Computed properties of Ru6Ga5P (Immm)

Ru6Ga5P was derived from Ru6Al5P (Immm; itself a constructed crystal) by replacing Al by Ga.

The DFT code relaxed the cell in r2SCAN, with the DFT code's soft PAW datasets, plane waves to 500 eV, Gaussian smearing of 0.1 eV. A copy was also relaxed with the hybrid HSE06, PBEsol and the machine-learned potential PET-OMat-S.

Computing times, on virtual CPUs of a shared Intel Xeon server
Method | k-points | One run
r2SCAN | 7×7×7 | 3.1 min on 1 CPU
PBEsol | 7×7×7 | 1.9 min on 1 CPU
HSE06 | 7×7×7 | 82 s on 12 CPUs
PET-OMat-S | n/a | under 1 s on 1 CPU
One run is the wall time to compute the 12-atom cell from scratch, at fixed geometry with those k-points, plus any analysis of its bands, orbitals and charges, which differs between methods.

The formation energy's elemental references include orthorhombic P. HSE06 tends to make a metal's bands too wide and its moments too large, so a GGA is often nearer to measurement. The density of states is a broadened average over interpolated bands, and can be 20% or more from the value at the Fermi level itself.

Property | r2SCAN | HSE06 | PBEsol | PET-OMat-S
Formation energy (eV/atom) | −0.368 | −0.512 | −0.369 | −0.305
Volume per atom (Å³) | 13.25 | 13.12 | 13.14 | 13.64
Bulk modulus (GPa) | n/a | n/a | 232 | 202
Density of states within 0.4 eV of E_F (states/eV per atom) | 0.62 | 0.39 | 0.66 | n/a
Shear modulus (GPa) | n/a | n/a | 89 | 79
Debye temperature from elasticity (K) | n/a | n/a | 414 | 392

It has no band gap in r2SCAN, and the states at the Fermi level are mainly Ru d. It has none in HSE06 either.

At 0 K, PBEsol finds no imaginary vibration at the zone centre, though PET-OMat-S finds it unstable, with imaginary vibration in a supercell of 48 atoms (down to 47i cm⁻¹).

data_Ru6Ga5P
_symmetry_space_group_name_H-M 'Immm'
_symmetry_Int_Tables_number 71
_cell_length_a 4.194
_cell_length_b 5.998
_cell_length_c 12.647
_cell_angle_alpha 90
_cell_angle_beta 90
_cell_angle_gamma 90
loop_
_atom_site_label
_atom_site_fract_x
_atom_site_fract_y
_atom_site_fract_z
Ga1 0.5 0 0
Ga2 0 0 0.1644
Ga3 0 0.5 0.1775
P1 0 0 0.5
Ru1 0 0.2709 0
Ru2 0 0.2423 0.3412